Relaxed crystal structures

Sr2MnCrO6 (Cmc21), relaxed in r2SCAN+U:
{"group": "Cmc2_1", "cell": {"a": 5.434, "b": 9.521, "c": 9.108}, "sites": [["Sr", "4a", 0, -0.0088, 0], ["Sr", "4a", 0, 0.3371, 0.2609], ["Cr", "4a", 0, 0.3383, 0.6232], ["Mn", "4a", 0, 0.3239, 0.8984], ["O", "4a", 0, 0.5201, 0.5245], ["O", "8b", 0.2509, 0.2708, 0.5089], ["O", "4a", 0, 0.1777, 0.7546], ["O", "8b", 0.2284, 0.4061, 0.7719]]}

SrLaCr2O6 (P1), relaxed in r2SCAN+U:
{"group": "P1", "cell": {"a": 5.411, "b": 5.423, "c": 5.437, "alpha": 119.2, "beta": 119.35, "gamma": 90.97}, "sites": [["Sr", "1a", 0, 0, 0], ["La", "1a", 0.5004, 0.5018, 0.0042], ["Cr", "1a", 0.2506, 0.7495, 0.5006], ["Cr", "1a", 0.7516, 0.2494, 0.5011], ["O", "1a", 0.0333, 0.5333, 0.9992], ["O", "1a", 0.4769, 0.9549, 0.0019], ["O", "1a", 0.5068, 0.4982, 0.486], ["O", "1a", 0.5281, 0.0513, 0.5714], ["O", "1a", 0.9672, 0.4568, 0.4325], ["O", "1a", 0.9934, 0.0006, 0.5107]]}
